Relaxed structures: Ia-3 La2O3(110) on P-43m Cu3NbSe4(110)

1 cell of La2O3(110) on 2 of Cu3NbSe4(110), with [1-11] along [1-11]; the film is strained by −0.8% and −0.8% in the plane and +0.9% along its normal. The learned potential PET-MAD placed the film on the substrate, for up to three pairs of terminations. DFT then relaxed up to 6 Å on each side of the interface, with the rest of the substrate held and the rest of the film rigid, and the same atoms of each slab alone.

The strained slab of Ia-3 La2O3(110) alone (40 La and 60 O atoms), relaxed in r2SCAN+rVV10:
100
Lattice="5.6223 7.9511 0 -5.6223 7.9511 0 0 0 32" pbc="T T F"
O 2.717 6.463 6.832
La 1.048 12.161 6.784
O -3.619 10.61 6.883
La -4.283 8.473 7.019
La 1.393 8.476 6.985
O -0.222 10.217 6.951
O -3.549 6.289 7.095
La 1.102 4.808 7.198
O 2.619 10.671 7.168
O -0.145 6.849 7.291
O -0.327 0.488 8.557
La -1.792 10.655 8.584
O -0.177 12.584 8.676
O -0.598 4.356 8.843
La -1.8 6.43 8.834
La 3.856 6.498 8.881
O -2.988 8.579 8.921
O 2.275 8.342 9.145
O 2.389 4.611 9.168
La 3.846 10.281 9.159
La -4.588 8.244 10.723
O -0.247 6.688 10.786
O -0.703 10.356 10.764
La 0.713 4.518 10.938
O -3.255 6.188 10.868
La 0.686 12.438 10.935
O 2.384 10.771 11.017
O -0.21 2.304 11.1
O -0.642 14.548 11.076
La 1.001 8.689 11.159
O 2.393 4.444 12.648
La -1.808 6.695 12.716
O -3.38 8.63 12.738
O 2.681 8.332 12.866
O -0.634 4.64 13.033
La -1.79 10.458 12.95
La 3.833 10.462 12.95
La 3.849 6.271 13.186
O -0.201 12.289 13.165
O -0.349 8.528 13.251
La 1.025 4.283 14.736
O -2.916 6.383 14.833
O 2.274 10.664 14.818
O -0.348 2.216 14.892
La -4.279 8.479 14.974
La 1.329 8.476 14.97
O -0.343 14.734 15.05
O 2.274 6.281 15.126
O -2.919 10.557 15.114
La 1.017 12.663 15.209
O -0.349 8.411 16.693
La -1.781 2.726 16.755
O -0.197 4.651 16.781
O -0.635 12.304 16.912
La -1.792 6.484 16.995
La 3.833 6.479 16.994
O 2.686 8.611 17.077
O -3.384 8.318 17.204
La -1.797 10.241 17.23
O 2.392 12.508 17.293
La 1.026 8.255 18.777
O -0.661 2.416 18.874
O 2.389 6.184 18.937
O -0.229 14.638 18.859
La 0.695 4.49 19.013
La 0.715 12.441 19.015
O -3.234 10.756 19.093
O -0.657 6.583 19.155
O -0.232 10.253 19.169
La -4.604 8.685 19.25
O 2.404 12.414 20.714
La 3.816 6.698 20.793
O 2.249 8.628 20.796
O -2.945 8.329 20.963
La 3.839 10.448 21.014
La -1.811 10.469 21.01
O -0.653 12.594 21.084
La -1.781 6.268 21.224
O -0.334 0.58 21.319
O -0.203 4.34 21.253
La 0.98 12.246 22.799
O 2.645 6.379 22.887
O -0.362 10.193 22.916
O -3.333 10.676 22.927
La 1.279 8.461 23.018
La -4.303 8.498 23.116
O -3.32 6.279 23.24
O -0.413 6.745 23.208
O 2.681 10.514 23.158
La 0.938 4.643 23.413
O 5.129 8.546 24.594
La -1.8 10.755 24.75
O -0.285 12.687 24.671
O -0.944 4.337 24.935
La -1.85 6.49 24.943
La 3.755 6.461 24.925
O -2.63 8.586 25.008
O 2.23 8.368 25.141
O 2.443 4.582 25.203
La 3.706 10.158 25.162

The interface (36 Cu, 40 La, 12 Nb, 60 O and 48 Se atoms), relaxed in r2SCAN+rVV10:
196
Lattice="5.6223 7.9511 0 -5.6223 7.9511 0 0 0 57.6" pbc="T T F"
Se -1.326 8.188 6.924
Se 4.296 8.188 6.924
Cu -2.569 10.069 7.418
Cu 3.053 10.069 7.418
Cu 0.006 0.035 8.942
Se -4.226 5.998 8.895
Se 1.396 5.998 8.895
Nb -2.81 7.944 8.894
Nb 2.812 7.944 8.894
Cu 0.006 7.986 8.942
Se 1.383 2.058 9.033
Se 1.383 10.009 9.033
Se -1.397 3.978 10.909
Cu -2.863 5.951 10.89
Cu 2.759 5.951 10.89
Se -1.414 7.911 10.908
Se 4.208 7.911 10.908
Se -1.397 11.929 10.909
Cu -2.77 9.911 10.953
Cu 2.852 9.911 10.953
Se 1.397 1.975 12.905
Nb -2.811 3.975 12.905
Cu 0 3.976 12.905
Nb 2.811 3.975 12.905
Se -4.225 5.976 12.905
Se 1.397 5.976 12.905
Se 1.397 9.926 12.905
Cu 0 11.927 12.905
Se -1.397 3.975 14.906
Cu -2.811 5.963 14.893
Cu 2.811 5.963 14.893
Se -1.397 7.951 14.881
Se 4.225 7.951 14.881
Cu -2.811 9.939 14.893
Cu 2.811 9.939 14.893
Se -1.397 11.927 14.906
Cu 0 0 16.881
Se 1.397 2 16.881
Se 1.397 5.951 16.881
Nb -2.811 7.951 16.881
Cu 0 7.951 16.881
Nb 2.811 7.951 16.881
Se 1.397 9.951 16.881
Se 1.397 13.902 16.881
Se -1.397 3.975 18.856
Cu -2.811 5.963 18.869
Cu 2.811 5.963 18.869
Se -1.397 7.951 18.881
Se 4.225 7.951 18.881
Cu -2.811 9.939 18.869
Cu 2.811 9.939 18.869
Se -1.397 11.927 18.856
Se 1.397 1.975 20.857
Nb -2.811 3.976 20.857
Cu 0 3.976 20.857
Nb 2.811 3.975 20.857
Se -4.225 5.976 20.857
Se 1.397 5.976 20.857
Se 1.397 9.926 20.857
Cu 0 11.927 20.857
Cu -2.811 5.963 22.844
Cu 2.811 5.963 22.844
Se -1.397 7.951 22.832
Se 4.225 7.951 22.832
Cu -2.811 9.939 22.844
Cu 2.811 9.939 22.844
Se -1.397 3.975 22.857
Se -1.397 11.927 22.857
Cu 0 0 24.832
Se 1.397 2 24.832
Se 1.397 5.951 24.832
Nb -2.811 7.951 24.832
Cu 0 7.951 24.832
Nb 2.811 7.951 24.832
Se 1.397 9.951 24.832
Se 1.397 13.902 24.832
Se -1.371 3.985 26.734
Cu 2.88 5.933 26.78
Cu -2.786 5.958 26.776
Se -1.397 7.951 26.834
Se 4.244 7.954 26.821
Cu 2.821 9.938 26.819
Se -1.401 11.861 26.763
Cu -2.87 9.9 26.854
Cu 0.057 4.087 28.716
Cu 0.056 11.865 28.708
Se 1.357 13.956 28.719
Nb -2.773 4.022 28.75
Se 1.538 6.058 28.813
Nb -2.767 11.912 28.79
Se 1.37 2.033 28.87
Se 1.498 9.942 28.853
Cu 3.149 6.025 30.561
Se -1.37 4.2 30.672
Cu -2.986 5.94 30.686
Se -1.324 11.905 30.731
O 2.971 6.706 32.289
O -3.404 6.448 32.441
La 1.263 4.749 32.459
La 1.331 8.502 32.495
O 2.638 10.355 32.464
La -4.34 8.576 32.589
La 1.263 12.107 32.847
O 0.386 2.705 32.92
O 0.046 6.473 33.096
O -0.116 10.178 33.071
La -1.539 2.311 34.271
O -2.846 8.711 34.307
O -0.113 0.229 34.359
O 2.435 4.483 34.405
La -1.841 6.524 34.484
La 3.793 6.502 34.535
O -2.802 4.345 34.655
O 2.431 8.508 34.666
O -0.158 12.738 34.661
La -1.516 10.689 34.803
O -0.197 6.446 36.279
La -4.374 8.719 36.331
O -0.328 2.676 36.368
O 0.137 10.346 36.521
La 1.253 4.53 36.568
O -3.197 6.668 36.622
La 1.284 12.475 36.585
O 2.866 6.339 36.784
La 1.287 8.267 36.782
O -2.932 10.515 36.87
O 0.147 0.458 38.449
La -1.54 6.297 38.352
O -0.285 12.681 38.434
O -2.902 4.226 38.512
La -1.209 2.532 38.588
La -1.229 10.483 38.59
O 0.143 4.625 38.729
O -0.282 8.295 38.744
O 2.72 8.798 38.668
La 4.09 6.728 38.825
O -2.907 10.437 40.308
O -2.756 6.672 40.399
La 1.294 12.688 40.376
O 2.427 6.374 40.526
La -4.346 8.5 40.611
La 1.276 8.504 40.611
O 0.121 10.633 40.694
O -0.313 2.38 40.825
La 1.259 4.313 40.846
O -0.165 14.521 40.912
La -1.539 10.276 42.396
O 2.835 8.706 42.478
O 2.402 12.377 42.494
La -1.857 6.521 42.635
La 3.78 6.519 42.631
O -0.166 8.21 42.552
O -0.171 4.825 42.71
O 2.834 4.323 42.787
O -3.217 8.599 42.775
La -1.531 2.754 42.869
La 1.268 8.719 44.416
O -0.317 10.644 44.441
O -0.165 14.404 44.353
O 0.121 2.395 44.572
La 1.276 4.521 44.654
O 2.422 6.653 44.737
La 1.278 12.477 44.655
O -2.752 6.36 44.864
La -4.339 8.283 44.891
O 2.716 10.55 44.953
La 4.106 6.302 46.434
O -0.305 4.73 46.499
O 0.122 8.385 46.512
O 2.723 4.214 46.569
La -1.237 2.515 46.654
O -2.887 8.794 46.719
La -1.214 10.492 46.651
O 5.354 8.297 46.818
O 0.179 12.576 46.826
La -1.549 6.732 46.859
La 1.264 4.693 48.429
O 2.833 6.638 48.425
O 2.72 10.374 48.408
O 0.069 2.684 48.748
O -3.142 6.41 48.664
La 1.252 8.483 48.691
La -4.333 8.564 48.751
O -0.335 10.349 48.9
La 1.277 12.286 48.987
O -0.191 6.541 49.051
O 5.287 8.139 50.297
O 2.486 4.307 50.395
La 3.998 10.173 50.388
O -2.579 8.695 50.515
La -1.846 6.504 50.587
La 3.74 6.507 50.562
O -0.262 12.714 50.628
O -2.505 4.377 50.707
O 2.385 8.518 50.735
La -1.553 10.766 50.808

The strained slab of Ia-3 La2O3(110) alone (40 La and 60 O atoms), relaxed in r2SCAN+rVV10:
100
Lattice="5.6223 7.9511 0 -5.6223 7.9511 0 0 0 32" pbc="T T F"
La 1.389 4.851 6.828
O 2.877 6.638 6.806
O 2.664 10.417 6.75
O -3.5 6.424 6.989
La 1.36 8.538 7.026
O 0.425 2.736 7.093
La -4.278 8.528 7.052
La 1.304 12.202 7.217
O -0.194 10.279 7.31
O -0.001 6.466 7.395
La -1.456 2.389 8.566
O -2.797 8.729 8.749
O -0.097 0.31 8.782
O 2.436 4.494 8.815
La -1.844 6.517 8.867
La 3.823 6.541 8.944
O -2.791 4.331 9.045
O 2.462 8.617 9.078
O -0.144 12.765 9.063
La -1.486 10.725 9.182
O -0.309 2.717 10.739
O -0.171 6.48 10.669
La -4.349 8.753 10.747
O 0.144 10.363 10.903
La 1.274 4.559 10.97
O -3.189 6.68 11.027
La 1.306 12.487 10.974
O 2.879 6.381 11.184
La 1.307 8.3 11.198
O -2.909 10.55 11.272
La -1.526 6.324 12.747
O 0.161 0.486 12.844
O -0.271 12.708 12.829
O -2.888 4.254 12.906
La -1.195 2.559 12.983
La -1.215 10.511 12.985
O 0.157 4.653 13.124
O -0.268 8.323 13.139
O 2.734 8.825 13.063
La 4.104 6.755 13.22
O -2.893 10.464 14.703
O -2.742 6.699 14.793
La 1.308 12.716 14.771
O 2.441 6.402 14.921
La -4.332 8.528 15.005
La 1.29 8.531 15.005
O 0.134 10.661 15.089
O -0.299 2.407 15.22
La 1.273 4.34 15.241
O -0.151 14.549 15.306
La -1.525 10.304 16.791
O -0.152 8.237 16.947
O 2.849 8.733 16.873
O 2.416 12.404 16.889
La -1.843 6.549 17.029
La 3.794 6.546 17.025
O -0.157 4.852 17.105
O 2.848 4.35 17.181
O -3.203 8.626 17.169
La -1.517 2.782 17.264
O -0.151 14.431 18.748
La 1.282 8.746 18.811
O -0.303 10.671 18.836
O 0.135 2.422 18.967
La 1.29 4.548 19.049
La 1.292 12.504 19.05
O 2.436 6.68 19.132
O -2.739 6.388 19.259
La -4.325 8.31 19.285
O 2.73 10.577 19.348
La 4.12 6.329 20.828
O -0.291 4.757 20.893
O 0.136 8.412 20.906
La -1.223 2.542 21.049
O 2.737 4.241 20.964
La -1.2 10.519 21.045
O -2.873 8.821 21.114
O -0.254 0.373 21.212
O 0.193 12.604 21.221
La -1.535 6.759 21.254
La 1.278 4.721 22.824
O 2.847 6.665 22.82
O 2.734 10.401 22.803
O 0.083 2.711 23.143
O -3.128 6.437 23.058
La 1.266 8.51 23.086
La -4.319 8.591 23.146
O -0.321 10.376 23.295
O -0.177 6.569 23.446
La 1.291 12.313 23.381
O 5.301 8.166 24.692
O 2.5 4.335 24.789
La 4.012 10.201 24.783
O -2.565 8.722 24.91
La -1.832 6.531 24.982
La 3.754 6.534 24.957
O -0.248 12.741 25.023
O -2.491 4.404 25.102
O 2.399 8.545 25.129
La -1.539 10.793 25.203
